Relaxed structures from a DFT study of Al at the coincidence interface of Cu(111) with Ti(0001)

They can include metastable forms and reference structures, such as a clean host or a free molecule. Learned potentials proposed many of the starting structures, and made any amorphous part.

A periodic cell (AlCu83Ti36), relaxed in r2SCAN with the first 21 atoms held:
120
Lattice="7.5846 4.379 0 -7.5846 4.379 0 0 0 23.9018" pbc="T T T"
Ti -0.795 1.485 19.975
Ti -3.324 2.944 19.976
Ti 1.733 2.944 19.976
Ti -5.852 4.404 19.991
Ti -0.795 4.404 19.991
Ti 4.261 4.404 19.991
Ti -3.324 5.864 19.975
Ti 1.733 5.864 19.975
Ti -0.795 7.323 19.976
Cu -2.06 2.221 22.222
Cu 0.474 2.211 22.222
Cu 2.997 2.221 22.222
Cu -3.33 4.401 22.222
Cu 1.727 4.401 22.222
Cu 6.783 4.401 22.222
Cu -2.054 6.59 22.222
Cu 0.469 6.6 22.222
Cu 3.002 6.59 22.222
Cu -5.852 4.404 22.43
Cu -0.795 4.404 22.43
Cu 4.261 4.404 22.43
Cu -0.795 1.487 0.441
Cu -3.323 5.867 0.441
Cu 1.734 5.866 0.441
Cu 1.734 1.507 0.482
Cu -4.57 3.666 0.482
Cu -2.075 3.668 0.484
Cu 0.486 3.667 0.483
Cu 2.981 3.667 0.484
Cu 5.543 3.667 0.483
Cu -0.794 5.885 0.482
Cu 4.262 5.885 0.483
Cu 0.452 8.046 0.482
Cu 0.467 0.76 2.527
Cu -3.323 2.948 2.548
Cu -0.795 2.945 2.529
Cu 1.734 2.947 2.548
Cu 4.263 2.946 2.531
Cu -4.585 5.139 2.527
Cu -2.06 5.14 2.529
Cu 0.472 5.138 2.529
Cu 2.996 5.138 2.531
Cu 5.527 5.139 2.531
Cu -0.794 7.327 2.548
Cu 1.734 7.324 2.527
Cu -2.058 2.22 4.598
Cu 0.467 2.219 4.595
Cu 3.002 2.219 4.596
Cu -5.849 4.409 4.585
Cu -3.32 4.414 4.595
Cu -0.793 4.409 4.591
Cu 1.736 4.41 4.598
Cu 4.264 4.409 4.598
Cu 6.792 4.414 4.595
Cu -2.057 6.6 4.598
Cu 0.473 6.596 4.596
Cu 2.997 6.597 4.594
Cu 1.734 1.492 6.648
Cu -4.581 3.686 6.647
Cu 0.476 8.059 6.647
Cu -0.796 1.495 6.661
Cu -2.054 3.682 6.655
Cu 0.474 3.683 6.655
Cu 3.004 3.675 6.658
Cu 5.535 3.687 6.659
Cu -3.315 5.876 6.661
Cu -0.792 5.871 6.656
Cu 1.738 5.868 6.661
Cu 4.259 5.873 6.659
Cu 0.457 0.746 8.707
Cu -3.319 2.955 8.72
Cu -0.773 2.962 8.723
Cu 1.738 2.954 8.72
Cu 4.292 2.963 8.728
Cu -2.054 5.123 8.723
Cu 2.998 5.115 8.726
Cu -4.59 5.168 8.708
Cu 0.456 5.154 8.723
Cu 5.507 5.161 8.727
Cu -0.79 7.333 8.72
Cu 1.762 7.326 8.708
Cu 0.521 2.14 10.796
Cu -2.002 2.325 10.803
Cu 3.057 2.333 10.819
Al -5.847 4.413 10.81
Cu -3.415 4.422 10.8
Cu 1.626 4.417 10.801
Cu 6.672 4.414 10.816
Cu -1.994 6.508 10.797
Cu 3.07 6.5 10.812
Cu 0.522 6.687 10.803
Cu -0.79 4.412 10.881
Cu 4.266 4.411 10.871
Ti -5.035 2.983 13.116
Ti 0.03 2.99 13.096
Ti 5.086 2.984 13.087
Ti -7.48 4.399 13.119
Ti -2.424 4.39 13.099
Ti 2.628 4.394 13.089
Ti -5.027 5.812 13.122
Ti 0.018 5.816 13.098
Ti 5.08 5.819 13.087
Ti -0.799 1.491 15.316
Ti -3.322 2.941 15.32
Ti 1.729 2.944 15.321
Ti -3.314 5.863 15.318
Ti 1.728 5.857 15.317
Ti -0.798 7.317 15.321
Ti -5.85 4.401 15.396
Ti -0.794 4.4 15.371
Ti 4.262 4.401 15.358
Ti -2.481 1.473 17.747
Ti 0.049 2.946 17.748
Ti 5.104 2.948 17.748
Ti -7.527 4.401 17.75
Ti -2.469 4.399 17.748
Ti 2.589 4.4 17.747
Ti 0.048 5.854 17.747
Ti -5.009 2.945 17.75
Ti -5.007 5.854 17.75

A periodic cell (AlCu83Ti36), relaxed in r2SCAN with the first 21 atoms held:
120
Lattice="7.5846 4.379 0 -7.5846 4.379 0 0 0 23.9018" pbc="T T T"
Ti -0.795 1.485 19.975
Ti -3.324 2.944 19.976
Ti 1.733 2.944 19.976
Ti -5.852 4.404 19.991
Ti -0.795 4.404 19.991
Ti 4.261 4.404 19.991
Ti -3.324 5.864 19.975
Ti 1.733 5.864 19.975
Ti -0.795 7.323 19.976
Cu -2.06 2.221 22.222
Cu 0.474 2.211 22.222
Cu 2.997 2.221 22.222
Cu -3.33 4.401 22.222
Cu 1.727 4.401 22.222
Cu 6.783 4.401 22.222
Cu -2.054 6.59 22.222
Cu 0.469 6.6 22.222
Cu 3.002 6.59 22.222
Cu -5.852 4.404 22.43
Cu -0.795 4.404 22.43
Cu 4.261 4.404 22.43
Cu -0.794 1.488 0.441
Cu -3.323 5.867 0.441
Cu 1.734 5.866 0.441
Cu 1.735 1.506 0.481
Cu -4.57 3.666 0.484
Cu -2.075 3.668 0.484
Cu 0.487 3.667 0.482
Cu 2.982 3.668 0.482
Cu 5.544 3.668 0.484
Cu -0.794 5.886 0.483
Cu 4.264 5.886 0.483
Cu 0.454 8.046 0.484
Cu 0.47 0.759 2.528
Cu -0.793 2.947 2.529
Cu 1.735 2.949 2.543
Cu 4.265 2.947 2.528
Cu -4.584 5.138 2.529
Cu -2.061 5.141 2.53
Cu 0.472 5.14 2.528
Cu 2.999 5.139 2.529
Cu 5.532 5.141 2.531
Cu 1.736 7.322 2.53
Cu -3.321 2.949 2.55
Cu -0.793 7.328 2.551
Cu -2.053 2.222 4.601
Cu 0.471 2.22 4.59
Cu 3.002 2.22 4.591
Cu -5.847 4.404 4.59
Cu -3.322 4.413 4.6
Cu -0.796 4.412 4.59
Cu 1.737 4.413 4.59
Cu 4.271 4.412 4.59
Cu 6.797 4.414 4.6
Cu -2.059 6.601 4.6
Cu 0.473 6.596 4.601
Cu 3 6.596 4.6
Cu 1.736 1.486 6.646
Cu 0.472 3.689 6.645
Cu 3.012 3.684 6.645
Cu -0.789 1.494 6.665
Cu -4.58 3.683 6.66
Cu -2.054 3.683 6.66
Cu 5.537 3.689 6.66
Cu -3.318 5.873 6.665
Cu -0.797 5.873 6.66
Cu 1.739 5.872 6.665
Cu 4.268 5.873 6.661
Cu 0.478 8.055 6.66
Cu 0.466 0.732 8.733
Cu -3.316 2.956 8.725
Cu -0.776 2.961 8.733
Al 1.74 2.957 8.736
Cu 4.302 2.96 8.733
Cu -2.056 5.122 8.729
Cu 3.006 5.13 8.733
Cu -4.593 5.151 8.734
Cu 0.453 5.17 8.733
Cu 5.515 5.16 8.73
Cu -0.788 7.335 8.725
Cu 1.762 7.339 8.73
Cu 0.526 2.12 10.828
Cu -2.006 2.316 10.812
Cu 3.072 2.321 10.835
Cu -3.417 4.417 10.808
Cu 1.625 4.434 10.831
Cu 6.682 4.414 10.808
Cu -1.985 6.509 10.805
Cu 3.062 6.521 10.805
Cu 0.527 6.709 10.812
Cu -5.837 4.412 10.893
Cu -0.792 4.407 10.893
Cu 4.266 4.42 10.892
Ti -2.499 1.444 13.098
Ti -5.032 2.976 13.097
Ti 0.028 2.99 13.108
Ti 5.082 2.981 13.092
Ti -7.49 4.396 13.096
Ti -2.437 4.399 13.1
Ti 2.63 4.389 13.111
Ti -5.04 5.818 13.11
Ti 0.024 5.822 13.095
Ti -0.795 1.484 15.318
Ti -3.327 2.942 15.319
Ti 1.729 2.942 15.329
Ti -3.325 5.867 15.318
Ti 1.729 5.863 15.318
Ti -0.799 7.321 15.319
Ti -5.853 4.397 15.367
Ti -0.798 4.405 15.367
Ti 4.266 4.402 15.367
Ti -2.481 1.474 17.748
Ti -5.009 2.947 17.749
Ti 5.103 2.948 17.748
Ti -7.525 4.401 17.747
Ti -2.469 4.401 17.748
Ti 2.589 4.402 17.75
Ti -5.01 5.852 17.75
Ti 0.047 5.853 17.748
Ti 0.046 2.949 17.75

A periodic cell (AlCu83Ti36), relaxed in r2SCAN with the first 21 atoms held:
120
Lattice="7.5846 4.379 0 -7.5846 4.379 0 0 0 23.9018" pbc="T T T"
Ti -0.795 1.485 19.975
Ti -3.324 2.944 19.976
Ti 1.733 2.944 19.976
Ti -5.852 4.404 19.991
Ti -0.795 4.404 19.991
Ti 4.261 4.404 19.991
Ti -3.324 5.864 19.975
Ti 1.733 5.864 19.975
Ti -0.795 7.323 19.976
Cu -2.06 2.221 22.222
Cu 0.474 2.211 22.222
Cu 2.997 2.221 22.222
Cu -3.33 4.401 22.222
Cu 1.727 4.401 22.222
Cu 6.783 4.401 22.222
Cu -2.054 6.59 22.222
Cu 0.469 6.6 22.222
Cu 3.002 6.59 22.222
Cu -5.852 4.404 22.43
Cu -0.795 4.404 22.43
Cu 4.261 4.404 22.43
Cu -0.792 1.488 0.441
Cu -3.321 5.868 0.443
Cu 1.737 5.868 0.442
Cu 1.736 1.508 0.482
Cu -4.569 3.669 0.484
Cu -2.074 3.669 0.482
Cu 0.489 3.668 0.482
Cu 2.984 3.67 0.485
Cu 5.545 3.668 0.484
Cu -0.792 5.886 0.482
Cu 4.264 5.887 0.482
Cu 0.454 8.047 0.485
Cu 0.472 0.761 2.529
Cu -0.79 2.948 2.524
Cu 4.266 2.947 2.531
Cu -3.319 2.952 2.548
Cu 1.738 2.952 2.548
Cu -4.583 5.143 2.531
Cu -2.057 5.141 2.529
Cu 0.477 5.142 2.528
Cu 3.003 5.143 2.531
Cu 5.532 5.141 2.529
Cu 1.738 7.326 2.532
Cu -0.791 7.327 2.55
Cu -2.05 2.223 4.591
Cu 0.473 2.223 4.591
Cu 3.004 2.225 4.601
Cu -5.846 4.412 4.596
Cu -3.32 4.419 4.596
Cu -0.787 4.412 4.586
Cu 1.745 4.419 4.595
Cu 4.271 4.412 4.595
Cu 6.797 4.411 4.595
Cu -2.056 6.599 4.601
Cu 0.478 6.598 4.601
Cu 3.004 6.604 4.599
Cu -2.051 3.688 6.647
Cu 0.488 3.694 6.648
Cu -0.785 1.49 6.657
Cu 1.739 1.497 6.656
Cu -4.577 3.692 6.661
Cu 3.013 3.686 6.659
Cu 5.538 3.686 6.66
Cu -3.317 5.878 6.671
Cu -0.789 5.875 6.657
Cu 1.748 5.878 6.668
Cu 4.268 5.876 6.656
Cu 0.48 8.058 6.659
Cu 0.486 0.736 8.733
Cu -3.32 2.96 8.728
Al -0.756 2.962 8.745
Cu 1.759 2.958 8.728
Cu 4.295 2.965 8.732
Cu -2.056 5.136 8.734
Cu 3.004 5.124 8.729
Cu -4.592 5.164 8.732
Cu 0.469 5.179 8.73
Cu 5.512 5.157 8.733
Cu -0.783 7.343 8.726
Cu 1.768 7.343 8.73
Cu 0.546 2.126 10.83
Cu -2.023 2.33 10.834
Cu 3.062 2.325 10.815
Cu -3.428 4.427 10.817
Cu 1.625 4.419 10.811
Cu 6.681 4.428 10.816
Cu -1.991 6.526 10.805
Cu 3.053 6.512 10.803
Cu 0.522 6.709 10.812
Cu -5.841 4.41 10.885
Cu -0.795 4.427 10.901
Cu 4.262 4.42 10.888
Ti -5.023 2.982 13.093
Ti 0.017 2.986 13.108
Ti 5.082 2.98 13.096
Ti -7.486 4.399 13.096
Ti -2.435 4.398 13.103
Ti 2.62 4.39 13.097
Ti -5.039 5.824 13.097
Ti 0.028 5.825 13.099
Ti 5.082 5.814 13.114
Ti -0.793 1.482 15.323
Ti -3.326 2.944 15.324
Ti 1.729 2.944 15.323
Ti -3.327 5.865 15.318
Ti 1.736 5.865 15.315
Ti -0.8 7.326 15.319
Ti -5.852 4.398 15.363
Ti -0.799 4.405 15.367
Ti 4.256 4.397 15.368
Ti -2.482 1.473 17.749
Ti -5.01 2.949 17.748
Ti 0.045 2.95 17.75
Ti 5.103 2.948 17.748
Ti -7.524 4.4 17.748
Ti -2.469 4.402 17.75
Ti 2.587 4.401 17.748
Ti -5.011 5.852 17.747
Ti 0.048 5.854 17.747

A periodic cell (AlCu83Ti36), relaxed in r2SCAN with the first 21 atoms held:
120
Lattice="7.5846 4.379 0 -7.5846 4.379 0 0 0 23.9018" pbc="T T T"
Ti -0.795 1.485 19.975
Ti -3.324 2.944 19.976
Ti 1.733 2.944 19.976
Ti -5.852 4.404 19.991
Ti -0.795 4.404 19.991
Ti 4.261 4.404 19.991
Ti -3.324 5.864 19.975
Ti 1.733 5.864 19.975
Ti -0.795 7.323 19.976
Cu -2.06 2.221 22.222
Cu 0.474 2.211 22.222
Cu 2.997 2.221 22.222
Cu -3.33 4.401 22.222
Cu 1.727 4.401 22.222
Cu 6.783 4.401 22.222
Cu -2.054 6.59 22.222
Cu 0.469 6.6 22.222
Cu 3.002 6.59 22.222
Cu -5.852 4.404 22.43
Cu -0.795 4.404 22.43
Cu 4.261 4.404 22.43
Cu -0.782 1.467 0.44
Cu -3.31 5.846 0.442
Cu 1.747 5.846 0.441
Cu 1.747 1.489 0.483
Cu -4.559 3.648 0.48
Cu -2.063 3.648 0.483
Cu 0.498 3.648 0.479
Cu 2.994 3.648 0.483
Cu 5.554 3.648 0.479
Cu -0.782 5.867 0.486
Cu 4.275 5.868 0.485
Cu 0.465 8.026 0.483
Cu 0.491 0.724 2.526
Cu -3.301 2.915 2.549
Cu -0.772 2.91 2.525
Cu 1.757 2.914 2.546
Cu 4.285 2.911 2.528
Cu -4.563 5.104 2.528
Cu -2.039 5.104 2.531
Cu 0.494 5.103 2.529
Cu 3.019 5.104 2.531
Cu 5.551 5.104 2.528
Cu -0.773 7.292 2.549
Cu 1.756 7.287 2.526
Cu -2.024 2.17 4.596
Cu 0.501 2.168 4.588
Cu 3.034 2.169 4.594
Cu -5.816 4.356 4.588
Cu -3.29 4.364 4.599
Cu -0.762 4.357 4.59
Cu 1.769 4.361 4.594
Cu 4.299 4.36 4.592
Cu 6.826 4.362 4.593
Cu -2.027 6.548 4.599
Cu 0.504 6.545 4.597
Cu 3.029 6.548 4.597
Cu 1.776 1.424 6.643
Cu 0.519 3.616 6.646
Cu -0.747 1.429 6.656
Cu -4.54 3.619 6.655
Cu -2.014 3.616 6.657
Cu 3.051 3.615 6.651
Cu 5.581 3.622 6.652
Cu -3.277 5.808 6.669
Cu -0.752 5.799 6.654
Cu 1.78 5.802 6.661
Cu 4.304 5.806 6.655
Cu 0.518 7.99 6.652
Cu 0.518 0.655 8.717
Cu -3.271 2.868 8.72
Cu -0.721 2.887 8.712
Cu 1.799 2.867 8.7
Cu 4.354 2.888 8.718
Cu -2.009 5.045 8.738
Cu 3.049 5.044 8.728
Cu -4.548 5.075 8.718
Cu 0.506 5.071 8.718
Cu 5.563 5.078 8.717
Cu -0.739 7.236 8.711
Cu 1.815 7.25 8.715
Al 0.585 2.046 10.799
Cu -1.937 2.214 10.789
Cu 3.162 2.212 10.777
Cu -3.371 4.295 10.782
Cu 1.696 4.308 10.779
Cu 6.727 4.272 10.771
Cu -1.932 6.41 10.839
Cu 3.115 6.421 10.836
Cu 0.602 6.586 10.78
Cu -5.79 4.309 10.862
Cu -0.732 4.32 10.913
Cu 4.315 4.332 10.879
Ti 0.084 0.091 13.072
Ti -2.526 1.47 13.092
Ti 2.499 1.488 13.077
Ti -5.041 3.001 13.105
Ti 5.071 3.009 13.107
Ti -2.465 4.45 13.089
Ti 2.603 4.422 13.091
Ti -0.006 5.874 13.086
Ti -0.01 3.035 13.219
Ti -0.829 1.481 15.344
Ti -3.312 2.968 15.316
Ti 1.745 2.965 15.348
Ti -3.359 5.88 15.314
Ti 1.705 5.863 15.312
Ti -0.791 7.359 15.317
Ti -5.875 4.439 15.356
Ti 4.233 4.444 15.365
Ti -0.838 4.474 15.386
Ti 0.056 0.034 17.75
Ti -5.017 2.96 17.74
Ti 5.097 2.961 17.739
Ti -2.492 1.485 17.753
Ti 2.566 1.483 17.75
Ti 0.036 2.967 17.751
Ti -2.48 4.414 17.754
Ti 2.582 4.414 17.753
Ti 0.04 5.87 17.752

A periodic cell (AlCu84Ti36), relaxed in r2SCAN with the first 21 atoms held:
121
Lattice="7.5846 4.379 0 -7.5846 4.379 0 0 0 23.9018" pbc="T T T"
Ti -0.795 1.485 19.975
Ti -3.324 2.944 19.976
Ti 1.733 2.944 19.976
Ti -5.852 4.404 19.991
Ti -0.795 4.404 19.991
Ti 4.261 4.404 19.991
Ti -3.324 5.864 19.975
Ti 1.733 5.864 19.975
Ti -0.795 7.323 19.976
Cu -2.06 2.221 22.222
Cu 0.474 2.211 22.222
Cu 2.997 2.221 22.222
Cu -3.33 4.401 22.222
Cu 1.727 4.401 22.222
Cu 6.783 4.401 22.222
Cu -2.054 6.59 22.222
Cu 0.469 6.6 22.222
Cu 3.002 6.59 22.222
Cu -5.852 4.404 22.43
Cu -0.795 4.404 22.43
Cu 4.261 4.404 22.43
Cu -0.798 1.49 0.433
Cu -3.326 5.87 0.429
Cu 1.729 5.87 0.428
Cu 1.73 1.51 0.471
Cu -4.57 3.669 0.472
Cu -2.078 3.669 0.473
Cu 0.483 3.669 0.474
Cu 2.975 3.67 0.472
Cu 5.54 3.67 0.47
Cu -0.797 5.891 0.469
Cu 4.259 5.889 0.471
Cu 0.45 8.051 0.472
Cu 0.462 0.768 2.513
Cu -0.801 2.948 2.517
Cu -3.326 2.95 2.531
Cu 1.722 2.953 2.532
Cu 4.253 2.952 2.505
Cu -4.589 5.145 2.506
Cu -2.066 5.144 2.503
Cu 0.463 5.147 2.506
Cu 2.984 5.144 2.506
Cu 5.52 5.144 2.512
Cu -0.8 7.338 2.523
Cu 1.731 7.332 2.506
Cu -2.066 6.61 4.549
Cu -2.064 2.219 4.584
Cu 0.455 2.227 4.589
Cu 2.985 2.23 4.563
Cu -5.854 4.422 4.56
Cu -3.328 4.417 4.559
Cu -0.803 4.416 4.56
Cu 1.713 4.423 4.569
Cu 4.244 4.419 4.557
Cu 6.785 4.427 4.572
Cu 0.468 6.615 4.557
Cu 2.989 6.602 4.567
Cu 1.718 1.498 6.628
Cu -4.593 3.679 6.606
Cu -2.059 3.686 6.612
Cu 0.452 3.699 6.644
Cu 2.962 3.706 6.606
Cu 5.503 3.711 6.588
Cu -3.328 5.886 6.585
Cu -0.783 5.89 6.587
Cu 1.721 5.888 6.629
Cu 4.248 5.876 6.636
Cu 0.472 8.084 6.615
Cu -0.803 1.5 6.679
Cu 4.199 2.991 8.593
Cu -4.578 5.112 8.612
Cu -2.018 5.178 8.59
Cu -0.855 7.373 8.588
Cu 1.722 2.926 8.678
Cu -3.303 2.985 8.661
Cu -0.76 2.985 8.735
Cu 0.49 5.165 8.727
Cu 2.971 5.18 8.71
Cu 5.471 5.189 8.738
Cu 1.715 7.319 8.703
Cu 0.452 0.728 8.754
Cu -2.224 6.765 10.601
Cu 2.98 1.983 10.678
Cu -3.039 4.497 10.655
Cu -5.294 4.015 10.84
Cu 3.693 4.187 10.839
Al 0.093 7.483 10.819
Cu -3.582 2.149 10.934
Cu -0.676 5.034 10.885
Cu 1.775 5.849 10.905
Cu 1.197 3.596 10.952
Cu 5.981 4.75 11.049
Cu 0.632 1.315 11.095
Cu -1.315 2.76 11.055
Ti -2.424 7.326 13.05
Ti -5.042 2.921 13.115
Ti -2.465 4.354 13.088
Ti 2.594 4.395 13.13
Ti -5.023 5.852 13.096
Ti -2.476 1.48 13.192
Ti 0.059 2.936 13.201
Ti 0.074 5.837 13.165
Ti 0.045 0.031 13.252
Ti -3.304 5.872 15.309
Ti -0.799 1.501 15.432
Ti -3.34 2.949 15.366
Ti 1.746 2.93 15.373
Ti -5.82 4.407 15.376
Ti -0.814 4.391 15.379
Ti 4.293 4.36 15.354
Ti 1.75 5.856 15.367
Ti -0.808 7.3 15.391
Ti 5.1 2.949 17.749
Ti -2.462 4.402 17.747
Ti -2.496 1.464 17.763
Ti -5.018 2.957 17.766
Ti 0.05 2.965 17.772
Ti -7.508 4.397 17.767
Ti 2.609 4.4 17.758
Ti -5.003 5.843 17.751
Ti 0.046 5.838 17.762

A periodic cell (AlCu84Ti36), relaxed in r2SCAN with the first 21 atoms held:
121
Lattice="7.5846 4.379 0 -7.5846 4.379 0 0 0 23.9018" pbc="T T T"
Ti -0.795 1.485 19.975
Ti -3.324 2.944 19.976
Ti 1.733 2.944 19.976
Ti -5.852 4.404 19.991
Ti -0.795 4.404 19.991
Ti 4.261 4.404 19.991
Ti -3.324 5.864 19.975
Ti 1.733 5.864 19.975
Ti -0.795 7.323 19.976
Cu -2.06 2.221 22.222
Cu 0.474 2.211 22.222
Cu 2.997 2.221 22.222
Cu -3.33 4.401 22.222
Cu 1.727 4.401 22.222
Cu 6.783 4.401 22.222
Cu -2.054 6.59 22.222
Cu 0.469 6.6 22.222
Cu 3.002 6.59 22.222
Cu -5.852 4.404 22.43
Cu -0.795 4.404 22.43
Cu 4.261 4.404 22.43
Cu -0.784 1.503 0.428
Cu -3.311 5.881 0.433
Cu 1.745 5.88 0.429
Cu 1.746 1.52 0.469
Cu -4.559 3.682 0.471
Cu -2.066 3.683 0.476
Cu 0.5 3.681 0.471
Cu 2.992 3.68 0.475
Cu 5.554 3.681 0.473
Cu -0.783 5.899 0.471
Cu 4.273 5.902 0.469
Cu 0.46 8.059 0.474
Cu 0.485 0.785 2.505
Cu -3.303 2.979 2.527
Cu -0.771 2.974 2.506
Cu 1.758 2.971 2.526
Cu 4.284 2.971 2.516
Cu -4.564 5.164 2.511
Cu -2.04 5.167 2.517
Cu 0.493 5.165 2.507
Cu 3.017 5.165 2.507
Cu 5.547 5.17 2.506
Cu -0.78 7.352 2.532
Cu 1.751 7.35 2.506
Cu -2.024 2.27 4.559
Cu 0.501 2.254 4.561
Cu 3.034 2.251 4.575
Cu -5.824 4.445 4.556
Cu 1.765 4.444 4.56
Cu 4.295 4.449 4.563
Cu -3.29 4.455 4.582
Cu -0.761 4.45 4.567
Cu 6.812 4.452 4.564
Cu -2.034 6.636 4.591
Cu 0.494 6.636 4.564
Cu 3.026 6.639 4.556
Cu 1.777 1.535 6.616
Cu -0.758 1.553 6.611
Cu -4.552 3.741 6.612
Cu -2.008 3.746 6.633
Cu 0.508 3.716 6.613
Cu 3.053 3.726 6.607
Cu 5.568 3.736 6.641
Cu -0.76 5.92 6.636
Cu 1.77 5.917 6.588
Cu 4.321 5.939 6.593
Cu 0.491 8.12 6.604
Cu -3.286 5.923 6.675
Cu -3.294 3.04 8.65
Cu 1.815 3.035 8.643
Cu 0.516 5.154 8.632
Cu 3.1 5.231 8.58
Cu 1.743 7.39 8.602
Cu 0.498 0.868 8.664
Cu -0.765 2.99 8.72
Cu 4.36 3.038 8.728
Cu -4.591 5.235 8.736
Cu -2.03 5.165 8.744
Cu 5.612 5.211 8.689
Cu -0.735 7.358 8.706
Cu 2.073 4.538 10.625
Cu 2.931 6.789 10.639
Cu 0.532 6.381 10.734
Al -6.359 4.237 10.766
Cu 4.443 5.025 10.805
Cu -0.72 1.474 10.896
Cu 1.496 2.212 10.919
Cu -2.364 3.099 10.921
Cu -0.19 4.029 10.866
Cu 3.772 2.764 11.038
Cu -4.033 4.755 11.024
Cu -1.288 7.971 11.008
Cu -1.837 5.701 11.076
Ti -2.483 1.453 13.108
Ti -5.019 2.94 13.069
Ti 0.01 2.906 13.132
Ti 2.567 4.342 13.068
Ti 0 5.838 13.125
Ti -7.565 4.385 13.208
Ti -2.491 4.369 13.195
Ti -5.026 5.813 13.162
Ti -2.496 7.279 13.205
Ti 1.714 2.925 15.35
Ti 1.723 5.845 15.316
Ti -0.831 1.48 15.375
Ti -3.357 2.901 15.362
Ti -5.846 4.361 15.382
Ti -0.798 4.392 15.378
Ti 4.233 4.388 15.355
Ti -3.351 5.839 15.409
Ti -0.807 7.283 15.401
Ti -5.024 2.943 17.748
Ti 2.588 4.394 17.745
Ti -2.497 1.454 17.759
Ti 0.037 2.949 17.763
Ti 5.089 2.954 17.768
Ti -7.52 4.396 17.766
Ti -2.463 4.385 17.76
Ti -5.029 5.836 17.765
Ti 0.044 5.835 17.759

A periodic cell (Cu84Ti36), relaxed in r2SCAN with the first 21 atoms held:
120
Lattice="7.5846 4.379 0 -7.5846 4.379 0 0 0 23.9018" pbc="T T T"
Ti -0.795 1.485 19.975
Ti -3.324 2.944 19.976
Ti 1.733 2.944 19.976
Ti -5.852 4.404 19.991
Ti -0.795 4.404 19.991
Ti 4.261 4.404 19.991
Ti -3.324 5.864 19.975
Ti 1.733 5.864 19.975
Ti -0.795 7.323 19.976
Cu -2.06 2.221 22.222
Cu 0.474 2.211 22.222
Cu 2.997 2.221 22.222
Cu -3.33 4.401 22.222
Cu 1.727 4.401 22.222
Cu 6.783 4.401 22.222
Cu -2.054 6.59 22.222
Cu 0.469 6.6 22.222
Cu 3.002 6.59 22.222
Cu -5.852 4.404 22.43
Cu -0.795 4.404 22.43
Cu 4.261 4.404 22.43
Cu -0.783 1.5 0.445
Cu -3.31 5.878 0.441
Cu 1.745 5.879 0.443
Cu 1.746 1.518 0.485
Cu -4.557 3.68 0.483
Cu -2.063 3.678 0.488
Cu 0.498 3.679 0.487
Cu 2.99 3.678 0.488
Cu 5.553 3.679 0.483
Cu -0.782 5.897 0.481
Cu 4.273 5.896 0.48
Cu 0.463 8.06 0.485
Cu 0.488 0.785 2.535
Cu -3.301 2.967 2.548
Cu -0.772 2.967 2.539
Cu 4.28 2.964 2.531
Cu -4.563 5.161 2.533
Cu -2.037 5.159 2.528
Cu 0.492 5.162 2.534
Cu 3.012 5.161 2.529
Cu 5.546 5.161 2.529
Cu -0.775 7.351 2.545
Cu 1.753 7.35 2.529
Cu 1.753 2.969 2.558
Cu -2.025 2.249 4.604
Cu 3.027 2.248 4.61
Cu 0.502 2.252 4.618
Cu -5.819 4.447 4.598
Cu -3.284 4.44 4.592
Cu -0.759 4.441 4.602
Cu 1.762 4.445 4.606
Cu 4.285 4.438 4.587
Cu 6.818 4.447 4.595
Cu -2.027 6.627 4.59
Cu 0.499 6.638 4.597
Cu 3.022 6.632 4.59
Cu -4.526 3.73 6.642
Cu 5.557 3.714 6.632
Cu 4.283 5.91 6.637
Cu -0.749 1.532 6.676
Cu 1.776 1.533 6.696
Cu -2.004 3.721 6.669
Cu 0.514 3.733 6.683
Cu 3.033 3.718 6.667
Cu -3.267 5.908 6.653
Cu -0.749 5.918 6.66
Cu 1.765 5.924 6.657
Cu 0.51 8.121 6.656
Cu 5.525 5.155 8.645
Cu -3.234 2.958 8.716
Cu -0.717 2.969 8.741
Cu 4.302 2.977 8.726
Cu -4.474 5.204 8.715
Cu -1.972 5.176 8.745
Cu 2.979 5.186 8.72
Cu -0.744 7.43 8.697
Cu 1.827 7.444 8.672
Cu 0.516 0.796 8.8
Cu 1.768 3.019 8.755
Cu 0.49 5.256 8.758
Cu -1.602 1.708 10.81
Cu 0.696 2.155 10.845
Cu 5.389 3.814 10.768
Cu -5.449 4.707 10.831
Cu -0.765 6.343 10.845
Cu 2.99 2.988 10.919
Cu -1.181 4.011 10.931
Cu -3.059 5.654 10.906
Cu 1.541 6.815 10.943
Cu 1.154 4.511 10.968
Cu 3.564 5.37 11.026
Cu -3.548 3.296 11.065
Ti -0.004 8.715 12.587
Ti 2.527 1.473 13.076
Ti 0.029 2.918 13.131
Ti 0.072 5.804 13.139
Ti 5.07 5.824 13.137
Ti -2.542 7.286 13.084
Ti -2.491 4.394 13.171
Ti 2.545 4.365 13.176
Ti 2.559 7.277 13.177
Ti -0.791 7.355 15.239
Ti -0.779 1.392 15.266
Ti -5.954 4.393 15.256
Ti -3.365 5.837 15.348
Ti -3.319 2.929 15.382
Ti 1.722 2.926 15.38
Ti -0.822 4.384 15.373
Ti 4.228 4.386 15.376
Ti 1.718 5.82 15.407
Ti 0.025 2.944 17.747
Ti 5.098 2.947 17.74
Ti -7.526 4.387 17.699
Ti -5.029 5.827 17.744
Ti -2.486 1.459 17.75
Ti -5.021 2.963 17.751
Ti -2.467 4.399 17.779
Ti 2.592 4.389 17.768
Ti 0.022 5.848 17.752
